Relaxed point defects in AgAlZn2TeS3 (Pmn21)

Each is one defect in a periodic cell, named by the atoms that it adds and removes. Nearby atoms may have rearranged, and its site needn't be the most stable one. Unless it was free, the lattice is the bulk crystal's, which may come from another functional.

One interstitial S atom (Ag6Al6S19Te6Zn12, charge -1, atomic moments summing to 0.7 μB), loosely relaxed in r2SCAN:
49
Lattice="0 6.9817 -6.4469 8.0416 0 -6.4469 -8.0416 -6.9817 -6.4469" pbc="T T T"
Te -0.311 -1.276 -16.922
Al 0.375 1.237 -16.051
S 0.027 1.457 -13.776
S 0.015 -5.512 -13.734
S -2.083 -2.451 -13.716
S 5.817 4.606 -13.689
Te 4.08 1.128 -13.517
Te -3.998 0.986 -13.427
Ag 0.056 -1.03 -13.128
Zn -1.871 2.427 -12.884
Al -3.961 -1.578 -12.825
Zn 1.89 2.452 -12.848
Zn -1.846 -4.549 -12.65
S -3.919 -2.411 -10.807
S 3.992 -1.355 -10.601
S 1.811 -4.159 -10.495
S 1.844 2.404 -10.476
S -1.828 2.556 -10.508
S 3.945 5.508 -10.526
Te -0.135 -0.919 -10.354
S 6.099 2.264 -10.425
S -1.608 -4.777 -10.35
Ag -3.961 1.544 -9.86
Ag -3.918 -5.916 -9.785
Ag 3.907 1.049 -9.767
Zn -2.012 -2.596 -9.592
Zn -5.981 -2.386 -9.634
Zn 2.034 -2.108 -9.558
S -5.787 -0.036 -9.637
Al -0.045 1.548 -9.581
Zn 5.741 4.38 -9.557
Zn 2.05 4.551 -9.595
S -2.167 -2.379 -7.252
S 0.005 1.543 -7.32
S 2.155 4.581 -7.268
S -5.892 -2.443 -7.245
S 2.088 -2.311 -7.207
Te 4.043 1.093 -7.022
Ag 0.04 5.961 -6.729
Ag -0.083 -0.94 -6.631
Al -4.058 -1.435 -6.437
Zn -6.109 -4.54 -6.315
Al 3.975 -1.428 -6.344
Zn -1.866 2.48 -6.304
Zn 1.916 2.467 -6.27
Te -0.047 -1.049 -3.873
S 1.827 2.305 -3.94
Zn -2.205 -2.31 -3.133
Al -0.037 1.433 -3.094

One interstitial S atom (Ag6Al6S19Te6Zn12, charge -3, atomic moments summing to 0.4 μB), loosely relaxed in r2SCAN:
49
Lattice="0 6.9817 -6.4469 8.0416 0 -6.4469 -8.0416 -6.9817 -6.4469" pbc="T T T"
Te -0.346 -1.38 -16.726
Al 0.663 1.081 -16.23
S 0.14 1.432 -13.913
S -0.018 -5.402 -13.709
Te -3.95 1.079 -13.669
S -2.32 -2.312 -13.612
S 5.773 4.637 -13.613
Te 4.042 1.119 -13.501
Ag -0.103 -1.015 -13.194
Zn -1.784 2.333 -12.887
Zn 1.856 2.443 -12.814
Zn -1.894 -4.383 -12.598
Al -4.218 -1.384 -12.429
S -3.781 -2.904 -10.776
S -5.405 -0.257 -10.716
S 2.059 -4.211 -10.555
S 3.997 -1.348 -10.585
S -1.816 2.574 -10.471
S 3.822 5.543 -10.519
S -1.329 -4.849 -10.397
Te -0.145 -0.931 -10.372
S 5.981 2.323 -10.36
S 1.821 2.438 -10.422
Ag -3.818 -5.834 -9.965
Ag -3.786 1.301 -9.786
Zn -5.856 -2.345 -9.694
Ag 3.865 1.025 -9.715
Zn 2.013 -2.176 -9.602
Al -0.068 1.543 -9.557
Zn -1.904 -2.734 -9.53
Zn 5.607 4.495 -9.455
Zn 1.983 4.588 -9.481
S -5.878 -2.294 -7.317
S -0.056 1.537 -7.295
S -2.116 -2.389 -7.211
S 2.056 -2.313 -7.223
S 2.043 4.641 -7.165
Te 4.006 1.127 -6.986
Ag -0.069 -0.944 -6.553
Ag -0.064 6.092 -6.536
Zn -5.987 -4.466 -6.419
Al -4.009 -1.441 -6.424
Al 3.908 -1.4 -6.323
Zn 1.84 2.503 -6.251
Zn -1.933 2.488 -6.249
S 1.698 2.294 -3.952
Te -0.12 -1.016 -3.793
Zn -2.245 -2.335 -3.054
Al -0.147 1.491 -3.056

One interstitial Te atom (Ag6Al6S18Te7Zn12, charge -2), loosely relaxed in r2SCAN:
49
Lattice="0 6.9817 -6.4469 8.0416 0 -6.4469 -8.0416 -6.9817 -6.4469" pbc="T T T"
Te -0.39 -1.308 -16.802
Al 0.601 1.092 -16.122
S -2.26 -2.289 -13.806
S 0.171 1.399 -13.826
S -0.072 -5.382 -13.664
S 5.776 4.633 -13.669
S 2.067 -2.39 -13.608
Te -3.979 1.066 -13.626
Te 4.058 1.157 -13.394
Ag -0.132 -1.047 -13.119
Zn -1.818 2.368 -13.003
Zn 1.886 2.494 -12.774
Al -4.112 -1.481 -12.634
Zn -2.083 -4.291 -12.505
S -3.638 -3.059 -11.083
S 3.962 -1.364 -10.607
S -1.691 2.634 -10.62
S 3.782 5.554 -10.584
S 2.033 -4.241 -10.424
S 6.06 2.339 -10.385
S 1.863 2.439 -10.41
S -1.309 -4.851 -10.323
Te -0.176 -0.928 -10.343
Te -5.135 -0.408 -10.311
Ag -3.66 -5.95 -9.915
Ag 3.927 1.033 -9.794
Zn -1.977 -2.715 -9.584
Zn 1.985 -2.148 -9.591
Al -0.034 1.556 -9.577
Ag -3.706 1.765 -9.591
Zn 5.566 4.489 -9.601
Zn -6.242 -2.568 -9.509
Zn 1.962 4.593 -9.517
S -2.184 -2.372 -7.273
S -0.034 1.565 -7.314
S 2.013 -2.303 -7.223
S 2.044 4.631 -7.202
Te 4.006 1.089 -7.07
Ag -0.136 -0.913 -6.588
Ag -0.018 6.11 -6.6
Al -4.077 -1.432 -6.448
Al 3.897 -1.409 -6.385
Zn -6.085 -4.554 -6.294
Zn -1.879 2.522 -6.254
Zn 1.902 2.484 -6.264
S 1.779 2.267 -3.919
Te -0.118 -0.987 -3.824
Zn -2.248 -2.313 -3.117
Al -0.101 1.493 -3.009

One interstitial Te atom (Ag6Al6S18Te7Zn12, charge -1, atomic moments summing to 0.7 μB), loosely relaxed in r2SCAN:
49
Lattice="0 6.9817 -6.4469 8.0416 0 -6.4469 -8.0416 -6.9817 -6.4469" pbc="T T T"
Te -0.321 -1.382 -16.705
Al 0.417 1.158 -16.15
S 0.126 1.43 -13.861
S 0.02 -5.479 -13.687
Te -3.936 1.058 -13.656
S 5.811 4.626 -13.655
S -2.239 -2.384 -13.641
Te 4.067 1.173 -13.415
Ag -0.041 -1.049 -13.174
Zn -1.815 2.411 -12.985
Zn 1.876 2.478 -12.796
Zn -1.88 -4.483 -12.665
Al -4.122 -1.453 -12.655
S -3.91 -2.777 -10.836
S 4.006 -1.375 -10.607
S -1.732 2.576 -10.608
S 1.854 -4.171 -10.503
S 3.883 5.474 -10.524
S -1.518 -4.815 -10.396
Te -0.141 -0.941 -10.38
Te -5.244 -0.095 -10.373
S 6.051 2.264 -10.36
S 1.848 2.414 -10.428
Ag -3.895 -5.949 -9.961
Ag 3.879 1.011 -9.749
Zn -6.021 -2.601 -9.606
Zn -1.991 -2.648 -9.596
Al -0.044 1.532 -9.58
Ag -3.883 2.086 -9.558
Zn 2.043 -2.095 -9.548
Zn 5.639 4.381 -9.481
Zn 2.007 4.559 -9.512
S -5.887 -2.364 -7.265
S -2.136 -2.351 -7.277
S -0.039 1.546 -7.319
S 2.062 -2.301 -7.206
S 2.056 4.62 -7.189
Te 4.031 1.088 -7.014
Ag -0.082 -0.916 -6.589
Al -4.023 -1.41 -6.451
Ag -0.054 6.026 -6.526
Zn -6.022 -4.519 -6.377
Al 3.947 -1.43 -6.33
Zn 1.884 2.462 -6.289
Zn -1.872 2.512 -6.231
S 1.744 2.19 -3.959
Te -0.08 -1.067 -3.841
Zn -2.206 -2.347 -3.107
Al -0.111 1.394 -3.038

One interstitial Te atom (Ag6Al6S18Te7Zn12, charge -3, atomic moments summing to 0.4 μB), loosely relaxed in r2SCAN:
49
Lattice="0 6.9817 -6.4469 8.0416 0 -6.4469 -8.0416 -6.9817 -6.4469" pbc="T T T"
Te -0.343 -1.325 -16.839
Al 0.737 1.059 -16.004
S -2.206 -2.298 -13.798
S -0.069 -5.386 -13.687
Te -4.01 1.063 -13.698
S 0.063 1.462 -13.748
S 2.027 -2.368 -13.638
S 5.761 4.662 -13.643
Te 3.993 1.168 -13.386
Ag -0.118 -0.986 -13.101
Zn -1.918 2.384 -12.941
Zn 1.813 2.493 -12.75
Al -4.036 -1.562 -12.599
Zn -1.997 -4.369 -12.517
S -3.617 -3.287 -11.103
S 3.945 -1.357 -10.616
S -1.711 2.67 -10.568
S 3.792 5.593 -10.575
S 2.109 -4.24 -10.46
Te -4.975 -0.44 -10.413
S 5.999 2.355 -10.386
S 1.832 2.467 -10.389
S -1.155 -4.876 -10.321
Te -0.202 -0.926 -10.315
Ag -3.552 -5.881 -9.933
Ag 3.89 1.026 -9.814
Zn -1.99 -2.799 -9.596
Zn -6.185 -2.543 -9.55
Zn 1.967 -2.168 -9.603
Al -0.064 1.564 -9.562
Zn 5.605 4.54 -9.608
Ag -3.705 1.779 -9.535
Zn 1.961 4.632 -9.519
S -2.24 -2.361 -7.292
S -0.065 1.563 -7.3
S 1.992 -2.304 -7.216
S 2.088 4.623 -7.213
Te 3.974 1.085 -7.099
Ag -0.184 -0.937 -6.594
Ag 0.052 6.111 -6.618
Al -4.122 -1.426 -6.463
Al 3.869 -1.394 -6.379
Zn -6.037 -4.549 -6.321
Zn -1.918 2.533 -6.261
Zn 1.878 2.491 -6.262
S 1.712 2.276 -3.936
Te -0.15 -0.978 -3.826
Zn -2.28 -2.291 -3.08
Al -0.158 1.518 -3.033

One interstitial Ag atom (Ag7Al6S18Te6Zn12, charge +1), loosely relaxed in r2SCAN:
49
Lattice="0 6.9817 -6.4469 8.0416 0 -6.4469 -8.0416 -6.9817 -6.4469" pbc="T T T"
Te 0.008 -1.082 -16.758
Al -0.013 1.434 -16.056
S 0.003 -5.521 -13.784
S -0.012 1.478 -13.785
S -2.152 -2.401 -13.671
S 5.909 4.596 -13.654
Te 4.063 1.052 -13.583
Te -4.016 1.058 -13.545
Ag -0.078 -1.05 -13.067
Zn -1.882 -4.569 -12.825
Al -4.016 -1.455 -12.815
Zn -1.904 2.401 -12.783
Zn 1.845 2.542 -12.838
Ag 2.099 0.061 -11.71
S 4.069 -1.546 -10.586
S -1.887 -4.646 -10.479
S 1.856 -4.601 -10.456
S -4.026 -1.479 -10.547
S 4.035 5.508 -10.545
S -1.908 2.379 -10.429
S 6.157 2.387 -10.421
S 1.823 2.464 -10.431
Te -0.04 -1.078 -10.231
Ag -4.064 -5.983 -9.856
Ag -4.072 1.002 -9.906
Ag 4.036 1.003 -9.821
Zn -5.927 -2.456 -9.59
Zn -2.227 -2.548 -9.599
Zn 2.155 -2.484 -9.559
Al -0.04 1.496 -9.552
Zn 5.918 4.558 -9.576
Zn 2.139 4.636 -9.528
S -2.068 -2.429 -7.271
S -0.019 1.491 -7.3
S -5.861 -2.419 -7.235
S 2.169 -2.339 -7.227
S 2.148 4.596 -7.199
Te 4.024 1.067 -7.093
Ag 0.012 -0.987 -6.63
Ag 0.009 5.976 -6.621
Zn -6.149 -4.577 -6.36
Al -3.936 -1.54 -6.435
Al 4.053 -1.434 -6.359
Zn 1.902 2.428 -6.352
Zn -1.878 2.462 -6.297
S 1.872 2.377 -4.01
Te 0.007 -1.057 -3.88
Al -0.001 1.454 -3.151
Zn -2.066 -2.439 -3.091

One interstitial Zn atom (Ag6Al6S18Te6Zn13, charge +2), loosely relaxed in r2SCAN:
49
Lattice="0 6.9817 -6.4469 8.0416 0 -6.4469 -8.0416 -6.9817 -6.4469" pbc="T T T"
Te -0.114 -1.068 -16.778
Al -0.186 1.431 -16.026
S -0.091 -5.517 -13.81
S -0.061 1.463 -13.773
S -2.248 -2.383 -13.676
S 5.828 4.61 -13.689
S 2.023 -2.416 -13.624
Te 3.931 1.016 -13.633
Te -4.053 1.085 -13.516
Ag -0.138 -1.02 -13.112
Al -4.125 -1.43 -12.882
Zn -1.967 -4.547 -12.842
Zn -1.932 2.409 -12.779
Zn 1.765 2.508 -12.804
S 3.954 -1.514 -10.568
S 1.755 -4.651 -10.453
S -1.99 -4.559 -10.474
S -4.202 -1.427 -10.544
S 2.013 2.412 -10.502
S 6.1 2.375 -10.519
S -1.765 2.46 -10.452
S 3.973 5.555 -10.546
Te 0.018 -1.059 -10.355
Ag 4.046 0.94 -9.854
Ag -4.136 -5.955 -9.842
Zn -4.885 0.701 -9.727
Al 0.151 1.544 -9.64
Zn 5.801 4.515 -9.585
Zn 2.086 4.59 -9.592
Zn -6.111 -2.492 -9.508
Zn -2.191 -2.48 -9.531
Zn 2.124 -2.462 -9.514
Ag -2.342 0.255 -9.342
S 0.012 1.493 -7.374
S -2.211 -2.415 -7.205
S 2.09 -2.366 -7.214
S 2.053 4.608 -7.237
Te 3.98 1.066 -7.12
Ag -0.068 -0.974 -6.667
Ag -0.069 5.984 -6.647
Zn -6.222 -4.62 -6.437
Al -4.112 -1.542 -6.375
Al 3.975 -1.428 -6.36
Zn 1.891 2.446 -6.351
Zn -1.836 2.502 -6.395
S 1.808 2.396 -4.005
Te -0.043 -1.06 -3.92
Al -0.076 1.443 -3.187
Zn -2.157 -2.358 -3.122

One interstitial Zn atom (Ag6Al6S18Te6Zn13, charge +1, atomic moments summing to 0.6 μB), relaxed in r2SCAN:
49
Lattice="0 6.9817 -6.4469 8.0416 0 -6.4469 -8.0416 -6.9817 -6.4469" pbc="T T T"
Te -0.093 -1.079 -16.776
Al -0.123 1.41 -16.017
S -0.087 -5.531 -13.778
S -0.059 1.454 -13.762
S -2.21 -2.413 -13.689
S 2.05 -2.362 -13.652
S 5.82 4.597 -13.649
Te 3.983 1.047 -13.543
Te -4.078 1.058 -13.428
Ag -0.112 -1.026 -13.084
Al -4.108 -1.545 -12.872
Zn -1.972 -4.572 -12.8
Zn -1.907 2.443 -12.775
Zn 1.821 2.455 -12.828
S -4.178 -1.695 -10.62
Zn -4.453 1.01 -10.55
S 1.689 -4.531 -10.465
S 3.929 -1.518 -10.533
S 1.986 2.391 -10.49
S 6.115 2.383 -10.456
S -1.716 2.553 -10.46
S 3.96 5.541 -10.527
S -1.972 -4.631 -10.436
Te -0.076 -1.033 -10.321
Ag 4.041 0.95 -9.851
Ag -4.125 -5.969 -9.802
Zn -2.254 -2.522 -9.556
Al 0.111 1.549 -9.614
Zn 5.825 4.53 -9.589
Zn 2.057 4.56 -9.608
Zn -6.08 -2.492 -9.543
Zn 2.058 -2.412 -9.497
Ag -2.442 0.251 -9.231
S -0.014 1.509 -7.348
S 2.047 4.572 -7.261
S -2.239 -2.413 -7.216
S 2.061 -2.366 -7.182
Te 3.969 1.057 -7.103
Ag -0.134 -0.961 -6.666
Ag -0.063 5.957 -6.638
Zn -6.283 -4.51 -6.406
Al -4.102 -1.467 -6.348
Al 3.959 -1.441 -6.346
Zn -1.918 2.444 -6.346
Zn 1.869 2.43 -6.32
S 1.808 2.352 -3.974
Te -0.061 -1.051 -3.909
Al -0.075 1.434 -3.152
Zn -2.177 -2.332 -3.083

One interstitial Al atom (Ag6Al7S18Te6Zn12, charge +3), loosely relaxed in r2SCAN:
49
Lattice="0 6.9817 -6.4469 8.0416 0 -6.4469 -8.0416 -6.9817 -6.4469" pbc="T T T"
Te 0.106 -0.963 -16.676
Al -0.248 1.586 -15.999
Te 3.72 0.926 -13.86
S -0.101 -5.56 -13.787
S -0.122 1.516 -13.76
S -2.193 -2.36 -13.666
S 5.881 4.664 -13.689
S 1.992 -2.497 -13.557
Te -4.045 1.08 -13.491
Ag -0.095 -0.958 -13.08
Al -4.115 -1.439 -12.93
Zn -1.961 -4.541 -12.849
Zn -1.967 2.486 -12.767
Zn 1.744 2.531 -12.816
S -4.218 -1.453 -10.572
S 3.984 -1.47 -10.582
S -2.047 -4.496 -10.484
S 2.02 2.419 -10.524
S 6.148 2.376 -10.534
S -1.73 2.513 -10.46
S 4.054 5.572 -10.536
S 1.772 -4.65 -10.411
Te 0.013 -1.034 -10.329
Ag 4.038 0.974 -9.89
Ag -4.115 -5.955 -9.8
Al -5.517 0.281 -9.684
Ag -2.62 0.381 -9.614
Al 0.148 1.552 -9.649
Zn 2.125 4.59 -9.619
Zn -2.122 -2.404 -9.501
Zn 2.165 -2.386 -9.51
Zn 5.728 4.401 -9.509
Zn -5.955 -2.73 -9.383
S 0.015 1.456 -7.381
S 2.074 4.582 -7.265
S -2.223 -2.36 -7.203
S 2.136 -2.353 -7.214
Te 4.008 1.065 -7.149
Ag -0.034 -1.006 -6.664
Ag 0 5.954 -6.578
Zn -6.235 -4.701 -6.385
Al -4.145 -1.537 -6.384
Al 4.009 -1.414 -6.353
Zn 1.923 2.408 -6.409
Zn -1.571 2.691 -6.331
S 1.814 2.326 -4.047
Te -0.004 -1.067 -3.927
Al -0.054 1.394 -3.161
Zn -2.132 -2.325 -3.135

One interstitial Al atom (Ag6Al7S18Te6Zn12, charge +2, atomic moments summing to 0.5 μB), loosely relaxed in r2SCAN:
49
Lattice="0 6.9817 -6.4469 8.0416 0 -6.4469 -8.0416 -6.9817 -6.4469" pbc="T T T"
Te -0.122 -1.053 -16.822
Al -0.198 1.475 -16.052
S -0.051 -5.495 -13.788
S -0.034 1.472 -13.798
S -2.203 -2.361 -13.686
S 5.859 4.62 -13.684
S 2.054 -2.399 -13.617
Te 4.029 1.053 -13.59
Te -4.021 1.097 -13.534
Ag -0.094 -0.99 -13.082
Zn -1.952 -4.533 -12.856
Al -4.093 -1.417 -12.912
Zn -1.902 2.44 -12.806
Zn 1.81 2.507 -12.81
S -4.194 -1.453 -10.572
S 3.968 -1.52 -10.553
S 3.984 5.536 -10.557
S -2.002 -4.537 -10.491
S 2.001 2.396 -10.499
S 6.135 2.374 -10.49
S -1.716 2.485 -10.484
S 1.809 -4.682 -10.419
Te -0.023 -1.055 -10.329
Ag -4.111 -5.98 -9.852
Ag 4.048 0.95 -9.867
Ag -2.739 0.422 -9.605
Al 0.137 1.515 -9.626
Zn 5.799 4.499 -9.579
Zn 2.084 4.575 -9.609
Zn -6.129 -2.542 -9.492
Zn -2.175 -2.435 -9.542
Zn 2.107 -2.441 -9.531
Al -5.473 0.321 -9.369
S 0.023 1.489 -7.364
S 2.089 4.6 -7.253
S -2.187 -2.383 -7.223
S 2.111 -2.363 -7.222
Te 4.002 1.063 -7.127
Ag -0.035 -0.972 -6.659
Ag -0.022 5.988 -6.694
Zn -6.174 -4.608 -6.396
Al -4.073 -1.515 -6.358
Al 3.996 -1.429 -6.371
Zn 1.91 2.436 -6.368
Zn -1.783 2.529 -6.36
S 1.829 2.376 -4.016
Te -0.037 -1.057 -3.914
Al -0.046 1.433 -3.165
Zn -2.145 -2.365 -3.113

S in place of one Ag atom (Ag5Al6S19Te6Zn12, charge +1), loosely relaxed in r2SCAN:
48
Lattice="0 6.9817 -6.4469 8.0416 0 -6.4469 -8.0416 -6.9817 -6.4469" pbc="T T T"
Te 0.03 -1.05 -16.843
Al 0.021 1.446 -16.046
S 0.017 -5.527 -13.877
S 0.051 1.457 -13.776
S -2.092 -2.368 -13.68
S 2.099 -2.397 -13.664
S 5.97 4.628 -13.708
Te 4.056 1.043 -13.568
Te -3.997 1.077 -13.557
Ag -0.005 -0.995 -12.965
Zn -1.85 -4.543 -12.82
Al -3.971 -1.444 -12.844
Zn 1.96 2.434 -12.832
Zn -1.825 2.212 -12.687
S -4.004 -1.516 -10.563
S 4.073 5.542 -10.573
S 1.879 -4.578 -10.456
S 3.974 -1.462 -10.496
S 1.879 2.35 -10.475
S 6.121 2.428 -10.48
S -1.849 -4.593 -10.444
S -1.876 2.327 -10.376
Te 0.024 -1.05 -10.201
Ag -4.02 -5.951 -9.876
Ag -4.111 0.952 -9.871
Ag 4.009 1.017 -9.828
Zn -5.932 -2.424 -9.573
Zn -2.076 -2.424 -9.633
Zn 2.309 4.429 -9.63
Zn 5.963 4.602 -9.585
Zn 2.124 -2.462 -9.458
Al 0.028 1.467 -9.51
S 0.081 1.603 -7.269
S 2.19 4.64 -7.308
S 2.219 -2.396 -7.162
Te 4.087 1.08 -7.088
S -2.228 -2.496 -7.049
Ag 0.057 5.988 -6.741
S -0.854 -0.96 -6.462
Zn -6.151 -4.568 -6.36
Al 4.077 -1.455 -6.406
Zn -1.873 2.464 -6.377
Zn 1.998 2.484 -6.367
Al -4.142 -1.418 -6.295
Te -0.087 -1.115 -4.081
S 1.886 2.396 -4.02
Al -0.039 1.527 -3.249
Zn -2.223 -2.494 -3.126

S in place of one Zn atom (Ag6Al6S19Te6Zn11, charge +2), relaxed in r2SCAN:
48
Lattice="0 6.9817 -6.4469 8.0416 0 -6.4469 -8.0416 -6.9817 -6.4469" pbc="T T T"
Te -0.015 -1.038 -16.82
S 1.987 2.302 -16.612
Al 0.007 1.463 -15.997
S -0.151 -5.594 -13.8
S -2.199 -2.345 -13.703
Te -3.969 1.185 -13.656
S -0.044 1.437 -13.721
S 5.861 4.582 -13.641
Te 3.979 1.062 -13.533
Ag -0.103 -1.017 -13.066
Zn -1.925 -4.53 -12.794
Al -4.077 -1.501 -12.808
Zn 1.844 2.428 -12.754
Zn -1.788 2.552 -12.701
S -3.979 -1.482 -10.565
S 4.006 -1.505 -10.507
S 6.107 2.401 -10.465
S 4.005 5.54 -10.514
S -1.862 -4.595 -10.437
S -1.882 2.357 -10.407
S 1.869 2.382 -10.419
Te 0.055 -1.099 -10.337
Ag -4.074 -5.937 -9.998
Ag 3.99 0.988 -9.939
Zn -5.955 -2.431 -9.807
Ag -3.974 0.948 -9.83
Zn -2.063 -2.434 -9.583
Al 0.007 1.418 -9.58
Zn 2.122 4.535 -9.564
Zn 5.904 4.559 -9.615
Zn 2.117 -2.479 -9.476
S -5.725 -2.386 -7.343
S -0.046 1.459 -7.314
S -2.069 -2.343 -7.204
S 2.117 4.552 -7.199
S 2.125 -2.389 -7.137
Te 4.01 1.071 -7.142
Ag 0.016 5.945 -6.784
Ag 0.063 -0.969 -6.572
S -5.853 -4.292 -6.547
Al -3.877 -1.405 -6.289
Al 4.008 -1.441 -6.34
Zn -1.912 2.444 -6.348
Zn 1.869 2.351 -6.344
S 1.812 2.357 -3.988
Te -0.036 -1.087 -3.808
Al -0.104 1.445 -3.153
Zn -2.164 -2.46 -3.081

S in place of one Al atom (Ag6Al5S19Te6Zn12, charge +1), loosely relaxed in r2SCAN:
48
Lattice="0 6.9817 -6.4469 8.0416 0 -6.4469 -8.0416 -6.9817 -6.4469" pbc="T T T"
Te -0.071 -0.974 -16.76
S -0.229 1.575 -16.135
S 0.035 -5.492 -13.77
S -2.16 -2.415 -13.652
S 2.179 -2.368 -13.65
S 5.914 4.609 -13.651
Te -3.953 1.05 -13.584
S -0.025 1.269 -13.58
Te 4.043 1.059 -13.546
Ag -0.004 -1.133 -12.965
Zn -1.926 -4.619 -12.925
Al -4.028 -1.449 -12.829
Zn 1.867 2.375 -12.802
Zn -1.845 2.4 -12.74
S -3.991 -1.488 -10.556
S 3.974 5.516 -10.559
S -2.03 -4.656 -10.474
S 2.111 -4.644 -10.55
S 4.06 -1.451 -10.542
S -1.832 2.425 -10.404
S 1.882 2.399 -10.438
S 6.165 2.451 -10.436
Te 0.059 -1.113 -10.256
Ag -4.255 -5.986 -9.866
Ag -3.9 0.983 -9.87
Ag 4.013 1.036 -9.897
Zn 2.227 -2.547 -9.603
Al 0.021 1.451 -9.581
Zn 2.071 4.565 -9.571
Zn -5.867 -2.358 -9.507
Zn -2.112 -2.384 -9.541
Zn 5.814 4.57 -9.537
S 0.003 1.462 -7.316
S 2.156 -2.456 -7.244
S -2.115 -2.434 -7.213
S 2.121 4.625 -7.211
Te 3.984 1.04 -7.118
Ag 0.048 -1.047 -6.683
Ag -0.011 5.998 -6.614
Zn -6.061 -4.546 -6.386
Al -3.965 -1.452 -6.361
Al 4.005 -1.491 -6.386
Zn -1.889 2.433 -6.358
Zn 1.884 2.458 -6.379
S 1.808 2.525 -4.019
Te 0.004 -1.005 -3.91
Zn -2.093 -2.384 -3.111
Al -0.014 1.494 -3.146

S in place of one Al atom (Ag6Al5S19Te6Zn12, charge +2, atomic moments summing to 0.7 μB), loosely relaxed in r2SCAN:
48
Lattice="0 6.9817 -6.4469 8.0416 0 -6.4469 -8.0416 -6.9817 -6.4469" pbc="T T T"
Te -0.012 -0.972 -16.803
S -0.024 1.581 -16.211
S 0.022 -5.544 -13.874
S -2.14 -2.403 -13.669
Te -3.925 1.059 -13.573
S 5.912 4.635 -13.649
Te 4.028 1.038 -13.51
S -0.003 1.234 -13.302
Zn -1.903 -4.629 -13.033
Ag 0.014 -1.157 -12.946
Al -4.011 -1.447 -12.823
Zn 1.879 2.349 -12.66
Zn -1.84 2.386 -12.623
S -1.752 -4.635 -10.572
S 1.82 -4.629 -10.621
S 3.985 5.557 -10.552
S -3.966 -1.494 -10.544
S 4.01 -1.512 -10.541
S 6.178 2.488 -10.467
S -1.946 2.402 -10.3
S 1.894 2.432 -10.327
Te 0.034 -1.053 -10.197
Ag -4.21 -5.951 -9.875
Ag 4.034 1.007 -9.908
Ag -4.113 0.995 -9.832
Zn 2.084 4.611 -9.562
Zn 2.172 -2.491 -9.542
Zn -5.857 -2.383 -9.531
Zn -2.114 -2.405 -9.503
Al -0.013 1.531 -9.543
Zn 5.805 4.585 -9.545
S -0.005 1.477 -7.284
S -2.107 -2.476 -7.193
S 2.148 -2.512 -7.211
S -5.873 -2.385 -7.217
S 2.137 4.648 -7.212
Te 3.99 1.032 -7.125
Ag 0.052 -1.034 -6.79
Zn -6.091 -4.6 -6.572
Ag 0.007 5.991 -6.637
Al -3.967 -1.479 -6.36
Al 4.002 -1.488 -6.377
Zn -1.908 2.455 -6.379
Zn 1.898 2.481 -6.407
S 1.839 2.512 -4.054
Te -0.016 -1.038 -3.988
Al -0.007 1.474 -3.244
Zn -2.108 -2.371 -3.097

Te in place of one Ag atom (Ag5Al6S18Te7Zn12, charge +3), loosely relaxed in r2SCAN:
48
Lattice="0 6.9817 -6.4469 8.0416 0 -6.4469 -8.0416 -6.9817 -6.4469" pbc="T T T"
Te -0.004 -1.061 -16.831
Al -0.002 1.414 -16.028
S 0.001 -5.532 -13.801
S 0.008 1.437 -13.739
S 5.868 4.579 -13.714
S -2.125 -2.373 -13.624
S 2.122 -2.39 -13.635
Te -4.031 1.065 -13.567
Te 4.074 1.063 -13.588
Ag 0.001 -1.046 -13.116
Zn -1.854 -4.544 -12.792
Al -4.017 -1.436 -12.815
Zn 1.914 2.29 -12.762
Zn -1.904 2.258 -12.734
S -4.044 -1.476 -10.544
S 4.006 -1.432 -10.516
S 4.052 5.528 -10.514
S -1.864 -4.636 -10.444
S 1.863 -4.621 -10.447
S -1.902 2.362 -10.412
S 1.898 2.381 -10.441
S 6.135 2.419 -10.396
Te -0.016 -1.065 -10.176
Ag -4.03 -5.963 -9.866
Ag -4.09 0.973 -9.894
Ag 4.016 1.021 -9.825
Zn -2.218 -2.516 -9.663
Zn 2.161 -2.502 -9.644
Zn -5.959 -2.389 -9.561
Al 0.004 1.522 -9.625
Zn 2.226 4.507 -9.563
Zn 5.955 4.604 -9.524
S 0.022 1.613 -7.297
S -2.236 -2.496 -7.21
S 2.224 -2.44 -7.209
S 2.13 4.622 -7.241
Te 4.047 1.097 -7.095
Te -0.031 -1.025 -6.984
Ag -0.034 5.97 -6.738
Zn -6.149 -4.579 -6.355
Al -4.106 -1.407 -6.316
Al 4.105 -1.361 -6.305
Zn 2.021 2.518 -6.267
Zn -1.97 2.497 -6.243
S 1.902 2.414 -3.964
Te 0.005 -1.051 -3.914
Zn -2.191 -2.467 -3.163
Al -0.001 1.559 -3.156

Te in place of one Ag atom (Ag5Al6S18Te7Zn12, charge +1), loosely relaxed in r2SCAN:
48
Lattice="0 6.9817 -6.4469 8.0416 0 -6.4469 -8.0416 -6.9817 -6.4469" pbc="T T T"
Te 0.026 -1.054 -16.822
Al 0.018 1.437 -16.043
S 0.015 -5.52 -13.824
S 0.029 1.458 -13.772
S -2.102 -2.371 -13.665
S 6.004 4.647 -13.706
S 2.031 -2.382 -13.649
Te 4.029 1.029 -13.583
Te -4.037 1.031 -13.548
Ag -0.045 -0.976 -12.937
Zn -1.857 -4.542 -12.817
Al -3.989 -1.466 -12.827
Zn 1.943 2.416 -12.841
Zn -1.878 2.198 -12.723
S -4.022 -1.513 -10.553
S 4.088 5.527 -10.567
S -1.851 -4.622 -10.463
S 1.873 -4.583 -10.456
S 4 -1.468 -10.541
S 1.895 2.366 -10.49
S 6.149 2.412 -10.465
S -1.872 2.344 -10.403
Te -0.007 -1.066 -10.166
Ag -3.998 -5.977 -9.854
Ag -4.098 0.961 -9.886
Ag 4.012 1.003 -9.859
Zn -2.15 -2.489 -9.613
Zn -5.944 -2.419 -9.555
Al 0.037 1.482 -9.579
Zn 2.269 4.476 -9.633
Zn 5.965 4.589 -9.565
Zn 2.153 -2.463 -9.499
S 0.087 1.742 -7.311
S 2.193 4.615 -7.29
S -2.383 -2.647 -7.202
S 2.326 -2.45 -7.212
Te 4.087 1.07 -7.111
Ag 0.091 5.989 -6.7
Te -0.72 -0.761 -6.6
Zn -6.15 -4.556 -6.354
Al 4.117 -1.453 -6.393
Zn -1.947 2.494 -6.356
Al -4.145 -1.461 -6.347
Zn 2.055 2.496 -6.32
S 1.91 2.393 -3.991
Te 0 -1.081 -3.855
Al -0.008 1.544 -3.184
Zn -2.22 -2.492 -3.124
